Relaxed structures from a DFT study of Mn on Ga's site at the I1 stacking fault on (0001) in GaN (P63mc)

They can include metastable forms and reference structures, such as a clean host or a free molecule. Learned potentials proposed many of the starting structures, and made any amorphous part.

A guest at one site (Ga107MnN108, charge -1, net moment 5 μB), relaxed in r2SCAN:
216
Lattice="9.551 -5.5143 0 0 11.0286 0 -1.5918 0.9191 23.3344" pbc="T T T"
N 3.184 0 1.948
N 1.592 2.757 1.948
N 4.776 2.757 1.948
N 4.776 -2.758 1.951
N 7.959 -2.757 1.951
N 0 -0.001 1.951
N 6.368 -0.001 1.951
N 7.96 2.757 1.951
N 0 5.514 1.951
N 3.184 5.514 1.951
N 6.368 5.514 1.951
N 1.592 8.27 1.951
Ga 6.368 -3.676 2.588
Ga 1.593 -0.919 2.586
Ga 4.775 -0.919 2.586
Ga 7.96 -0.919 2.588
Ga 0.001 1.838 2.586
Ga 3.184 1.838 2.585
Ga 6.367 1.838 2.586
Ga 1.592 4.594 2.586
Ga 4.776 4.594 2.586
Ga 7.96 4.595 2.588
Ga 0 7.352 2.588
Ga 3.184 7.352 2.588
N 6.368 -3.676 4.54
N 1.592 -0.919 4.539
N 4.776 -0.919 4.539
N 7.96 -0.92 4.54
N 0 1.838 4.539
N 3.184 1.838 4.538
N 6.368 1.838 4.539
N 1.592 4.595 4.539
N 4.776 4.595 4.539
N 7.96 4.595 4.54
N 0.001 7.352 4.54
N 3.184 7.352 4.54
Ga 4.776 -2.757 5.181
Ga 7.96 -2.758 5.181
Ga 0.001 0 5.181
Ga 3.184 0 5.181
Ga 6.368 0 5.18
Ga 1.593 2.757 5.18
Ga 4.776 2.757 5.181
Ga 7.959 2.757 5.181
Ga 0.001 5.514 5.181
Ga 3.184 5.514 5.181
Ga 6.367 5.514 5.18
Ga 1.592 8.272 5.18
N 4.776 -2.757 7.129
N 7.959 -2.758 7.13
N 0 0 7.13
N 3.185 0 7.13
N 6.368 -0.001 7.128
N 1.592 2.757 7.128
N 4.776 2.757 7.13
N 7.96 2.757 7.129
N 0.001 5.514 7.13
N 3.184 5.514 7.13
N 6.367 5.514 7.129
N 1.592 8.272 7.129
Ga 1.592 -0.919 7.776
Ga 4.777 -0.92 7.775
Ga 7.96 -0.919 7.776
Ga 0.001 1.838 7.776
Ga 3.184 1.838 7.776
Ga 6.369 1.837 7.775
Ga 1.592 4.594 7.776
Ga 4.776 4.595 7.776
Ga 7.959 4.595 7.775
Ga 0.001 7.353 7.775
Ga 3.184 7.353 7.775
Ga 6.367 7.351 7.775
N 1.592 -0.919 9.721
N 4.779 -0.92 9.72
N 7.96 -0.92 9.721
N 0.001 1.838 9.721
N 3.184 1.838 9.72
N 6.37 1.836 9.72
N 1.592 4.595 9.721
N 4.775 4.595 9.721
N 7.957 4.594 9.72
N 6.366 7.35 9.72
N 0.001 7.355 9.72
N 3.183 7.355 9.72
Ga 4.776 -2.757 10.37
Ga 7.958 -2.76 10.366
Ga 3.187 0 10.366
Ga 6.37 -0.001 10.371
Ga 1.592 2.757 10.377
Ga 4.777 2.755 10.366
Ga 7.96 2.757 10.37
Ga 0.002 5.516 10.366
Ga 3.183 5.516 10.366
Ga 6.366 5.513 10.371
Ga 1.592 8.273 10.371
Ga -0.002 11.028 10.366
N 4.776 -2.757 12.315
N 7.953 -2.762 12.306
N 3.192 -0.004 12.306
N 6.371 -0.002 12.318
N 1.592 2.757 12.319
N 4.783 2.752 12.306
N 7.96 2.757 12.315
N 0.001 5.522 12.306
N 3.183 5.522 12.306
N 6.365 5.512 12.318
N 1.592 8.274 12.318
N -0.007 11.025 12.306
Ga 7.96 -4.595 12.966
Ga 3.185 -1.836 12.97
Ga 6.369 -1.841 12.97
Ga 1.592 0.908 12.972
Ga 4.775 0.919 12.966
Ga 7.962 0.919 12.97
Ga -0.009 3.681 12.972
Ga 3.193 3.681 12.972
Ga 6.367 3.674 12.97
Ga 1.592 6.432 12.966
Ga 4.773 6.433 12.97
Ga -0.001 9.192 12.97
N 7.96 -4.595 14.916
N 6.349 -1.835 14.917
N 1.592 0.811 14.877
N 4.775 0.919 14.916
N 7.948 0.933 14.917
N -0.093 3.73 14.877
N 3.277 3.73 14.877
N 6.386 3.679 14.917
N 1.592 6.432 14.916
N 4.788 6.448 14.917
N -0.006 9.173 14.917
N 3.191 9.173 14.917
Ga 7.96 -2.746 15.548
Ga 0.01 -0.005 15.548
Ga 3.174 -0.005 15.548
Ga 4.775 2.768 15.548
Ga -0.009 5.508 15.548
Ga 3.193 5.508 15.548
Ga 4.776 -2.757 15.558
Ga 6.366 0.001 15.551
Mn 1.592 2.757 15.564
Ga 7.96 2.757 15.558
Ga 6.37 5.515 15.551
Ga 1.592 8.269 15.551
N 4.776 -2.757 17.516
N 7.956 -2.755 17.512
N 3.184 -0.004 17.512
N 6.366 0.001 17.511
N 4.779 2.759 17.512
N 7.96 2.757 17.516
N -0.003 5.516 17.512
N 3.187 5.516 17.512
N 6.369 5.515 17.511
N 1.592 8.27 17.511
N 0.001 11.025 17.512
N 1.592 2.757 17.629
Ga 7.964 -4.593 18.14
Ga 3.183 -1.837 18.144
Ga 6.369 -1.838 18.144
Ga 4.771 0.921 18.14
Ga 7.96 0.918 18.144
Ga 6.367 3.676 18.144
Ga 1.592 6.428 18.14
Ga 4.776 6.432 18.144
Ga 0.001 9.191 18.144
Ga 1.592 0.925 18.154
Ga 0.006 3.673 18.154
Ga 3.179 3.673 18.154
N 7.96 -4.595 20.104
N 6.366 -1.837 20.105
N 1.592 0.905 20.123
N 4.775 0.919 20.104
N 7.958 0.92 20.105
N -0.011 3.683 20.123
N 3.196 3.683 20.123
N 6.37 3.677 20.105
N 1.592 6.432 20.104
N 4.778 6.434 20.105
N 0 9.188 20.105
N 3.184 9.188 20.105
Ga 4.776 -2.757 20.735
Ga 7.957 -2.757 20.74
Ga 3.185 -0.003 20.74
Ga 6.367 0 20.735
Ga 1.592 2.757 20.721
Ga 4.779 2.757 20.74
Ga 7.96 2.757 20.735
Ga -0.001 5.516 20.74
Ga 3.186 5.516 20.74
Ga 6.369 5.515 20.735
Ga 1.592 8.27 20.735
Ga 0 11.026 20.74
N 4.776 -2.757 22.694
N 7.957 -2.759 22.699
N 3.187 -0.002 22.699
N 6.368 -0.001 22.694
N 1.592 2.757 22.69
N 4.779 2.755 22.699
N 7.96 2.757 22.694
N 0 5.517 22.699
N 3.184 5.517 22.699
N 6.367 5.514 22.694
N 1.592 8.272 22.694
N -0.002 11.027 22.699
Ga 3.184 -1.839 23.33
Ga 6.367 -1.838 23.33
Ga 1.592 0.92 23.324
Ga 4.777 0.918 23.331
Ga 0.002 3.675 23.324
Ga 3.183 3.675 23.324
Ga 6.368 3.676 23.33
Ga -1.592 6.433 23.33
Ga 1.592 6.434 23.331
Ga 4.776 6.433 23.33
Ga 7.958 6.432 23.331
Ga 0 9.19 23.33

A guest at one site (Ga107MnN108, charge -1, net moment 5 μB), relaxed in r2SCAN:
216
Lattice="9.551 -5.5143 0 0 11.0286 0 -1.5918 0.9191 23.3344" pbc="T T T"
Mn 0 0 0.007
Ga 6.367 0 0
Ga 3.183 5.514 0
N 4.777 -2.758 1.953
N 7.959 -2.754 1.955
N 3.187 -0.002 1.955
N 6.367 0 1.958
N 1.591 2.761 1.955
N 4.774 2.756 1.953
N 7.956 2.755 1.955
N 0 5.516 1.953
N 3.183 5.514 1.958
N 6.364 5.512 1.955
N 1.595 8.269 1.955
N 0 0 2.072
Ga 6.372 -3.679 2.582
Ga 1.586 -0.916 2.596
Ga 4.774 -0.919 2.586
Ga 7.96 -0.92 2.586
Ga 0 1.831 2.596
Ga 3.179 1.835 2.582
Ga 6.368 1.839 2.586
Ga 1.591 4.594 2.586
Ga 4.777 4.595 2.586
Ga 7.965 4.598 2.596
Ga 0 7.358 2.582
Ga 3.183 7.353 2.586
N 6.368 -3.677 4.546
N 4.777 -0.92 4.547
N 7.959 -0.917 4.547
N 3.183 1.838 4.546
N 6.365 1.837 4.547
N 1.592 4.597 4.547
N 4.773 4.594 4.547
N 0 7.353 4.546
N 3.185 7.351 4.547
N 1.603 -0.926 4.566
N 0 1.852 4.566
N 7.947 4.588 4.566
Ga 4.777 -2.758 5.177
Ga 7.958 -2.755 5.182
Ga 0 0 5.163
Ga 3.186 -0.001 5.182
Ga 6.367 0 5.178
Ga 1.592 2.759 5.182
Ga 4.774 2.756 5.177
Ga 7.957 2.755 5.182
Ga 0 5.516 5.177
Ga 3.183 5.514 5.178
Ga 6.365 5.514 5.182
Ga 1.593 8.269 5.182
N 4.775 -2.757 7.136
N 7.956 -2.756 7.141
N 0 0 7.132
N 3.186 0.001 7.141
N 6.367 0 7.137
N 1.594 2.759 7.141
N 4.776 2.757 7.137
N 7.959 2.754 7.141
N 0 5.513 7.137
N 3.183 5.514 7.137
N 6.364 5.516 7.141
N 1.592 8.268 7.141
Ga 6.366 -3.676 7.773
Ga 1.59 -0.919 7.766
Ga 4.776 -0.919 7.772
Ga 7.959 -0.919 7.772
Ga 0 1.836 7.767
Ga 3.185 1.839 7.773
Ga 6.367 1.837 7.772
Ga 1.592 4.596 7.772
Ga 4.775 4.595 7.772
Ga 7.96 4.596 7.767
Ga 0 7.351 7.773
Ga 3.184 7.352 7.772
N 6.367 -3.676 9.728
N 1.592 -0.919 9.725
N 4.776 -0.92 9.727
N 7.959 -0.919 9.727
N 0 1.838 9.725
N 3.184 1.838 9.728
N 6.366 1.838 9.727
N 1.592 4.596 9.727
N 4.775 4.595 9.727
N 7.959 4.595 9.725
N 0 7.352 9.728
N 3.184 7.352 9.727
Ga 4.775 -2.758 10.363
Ga 7.96 -2.758 10.361
Ga 0 0 10.36
Ga 3.183 -0.001 10.361
Ga 6.367 0 10.363
Ga 1.591 2.757 10.361
Ga 4.775 2.757 10.363
Ga 7.959 2.758 10.361
Ga 0 5.514 10.363
Ga 3.183 5.514 10.363
Ga 6.367 5.514 10.361
Ga 1.592 8.272 10.361
N 4.775 -2.757 12.317
N 7.959 -2.757 12.316
N 0 0 12.315
N 3.183 0 12.315
N 6.367 0 12.316
N 1.591 2.757 12.316
N 4.775 2.757 12.317
N 7.959 2.757 12.316
N 0 5.514 12.317
N 3.183 5.514 12.316
N 6.367 5.514 12.316
N 1.591 8.271 12.315
Ga 7.959 -4.596 12.96
Ga 3.183 -1.838 12.96
Ga 6.367 -1.839 12.961
Ga 1.591 0.919 12.96
Ga 4.775 0.919 12.96
Ga 7.959 0.919 12.96
Ga -0.001 3.676 12.961
Ga 3.183 3.676 12.96
Ga 6.367 3.676 12.961
Ga 1.592 6.433 12.96
Ga 4.776 6.433 12.961
Ga 0 9.191 12.96
N 7.959 -4.596 14.908
N 3.183 -1.838 14.907
N 6.367 -1.838 14.909
N 1.592 0.918 14.908
N 4.775 0.919 14.908
N 7.959 0.918 14.908
N -0.001 3.676 14.909
N 3.184 3.676 14.908
N 6.367 3.676 14.909
N 1.591 6.433 14.908
N 4.775 6.433 14.909
N 0 9.19 14.908
Ga 4.774 -2.757 15.553
Ga 7.959 -2.758 15.556
Ga -0.001 0 15.555
Ga 3.184 -0.001 15.554
Ga 6.367 0 15.554
Ga 1.592 2.757 15.553
Ga 4.775 2.757 15.554
Ga 7.959 2.756 15.553
Ga -0.001 5.515 15.554
Ga 3.183 5.514 15.554
Ga 6.368 5.514 15.556
Ga 1.592 8.271 15.554
N 4.773 -2.756 17.497
N 7.959 -2.757 17.501
N 0 0 17.5
N 3.185 -0.001 17.499
N 6.367 0.001 17.499
N 1.593 2.758 17.497
N 4.774 2.756 17.499
N 7.959 2.755 17.497
N 0 5.516 17.499
N 3.182 5.513 17.499
N 6.367 5.514 17.501
N 1.593 8.27 17.499
Ga 6.365 -1.838 18.147
Ga 1.593 0.92 18.147
Ga 0.002 3.677 18.147
Ga 6.367 3.674 18.147
Ga 4.774 6.434 18.147
Ga -0.001 9.188 18.147
Ga 7.959 -4.596 18.158
Ga 3.183 -1.838 18.151
Ga 4.775 0.919 18.151
Ga 7.959 0.918 18.151
Ga 3.184 3.676 18.151
Ga 1.592 6.433 18.151
N 7.959 -4.596 20.099
N 3.181 -1.837 20.097
N 6.359 -1.835 20.085
N 1.599 0.924 20.085
N 4.775 0.919 20.094
N 7.959 0.916 20.097
N 0.008 3.68 20.085
N 3.186 3.677 20.097
N 6.368 3.667 20.085
N 1.592 6.433 20.094
N 4.768 6.438 20.085
N -0.001 9.181 20.085
Ga 4.776 -2.758 20.743
Ga 7.959 -2.747 20.749
Ga 0.009 -0.006 20.749
Ga 3.182 0.002 20.747
Ga 6.366 -0.002 20.747
Ga 1.591 2.756 20.743
Ga 4.778 2.757 20.747
Ga 7.959 2.758 20.743
Ga 0.001 5.512 20.747
Ga 3.184 5.516 20.747
Ga 6.358 5.509 20.749
Ga 1.589 8.271 20.747
N 4.776 -2.758 22.692
N 7.959 -2.65 22.654
N 0.093 -0.054 22.654
N 3.202 -0.003 22.694
N 6.36 0.017 22.694
N 4.763 2.742 22.694
N 1.591 2.757 22.692
N 7.959 2.758 22.692
N 0.006 5.532 22.694
N 3.165 5.511 22.694
N 6.274 5.46 22.654
N 1.604 8.257 22.694
Ga 3.186 -1.84 23.328
Ga 6.377 -1.833 23.325
Ga 1.591 0.908 23.325
Ga -0.01 3.681 23.325
Ga 3.181 3.675 23.328
Ga 6.358 3.682 23.325
Ga -1.592 6.436 23.328
Ga 4.776 6.422 23.325
Ga 0.009 9.196 23.325
